Computed properties of MgSc2Si2 (P4mm)

This crystal was modelled from CaSc2Si2 (P4mm; itself a randomly generated crystal) by replacing Ca by Mg.

ABINIT relaxed the cell in PBE, with JTH v2.0 PAW datasets, a 23 Ha cutoff and 0.02 eV Gaussian smearing. A copy was also relaxed with the machine-learned potential PET-OMAD-S+D3(BJ).

Computing times, on virtual CPUs of a shared server
Method | k-points | One run
PBE (ABINIT) | 5×5×4 | 2.1 min on 4 CPUs
MS2 (GPAW) | 5×5×4 | not given
PET-OMAD-S+D3(BJ) | n/a | under 1 s on 1 CPU
One run is the wall time to compute the 5-atom cell from scratch, at fixed geometry with those k-points, plus any analysis of its bands, orbitals and charges, which differs between methods.

The cell's proportions changed by 30% as it relaxed. A machine-learned potential finds that this structure, once disturbed, distorts and gains at least 543 meV per atom.

Method | Formation energy (eV/atom) | Volume per atom (Å³)
PBE | −0.047 | 26.12
PET-OMAD-S+D3(BJ) | 0.014 | 23.86

It has no band gap in PBE.

At 0 K, PET-OMAD-S+D3(BJ) finds it unstable, with imaginary vibration at the zone centre (down to 76i cm⁻¹).

Tetragonal, P4mm (No. 99), with a = 5.007 Å, c = 5.209 Å
Si 1a (0, 0, 0.282), 1b (1/2, 1/2, 0.921)
Mg 1b (1/2, 1/2, 0.434)
Sc 2c (0, 1/2, 0.039)

Sc has 4 Si at 2.58 to 2.80 Å.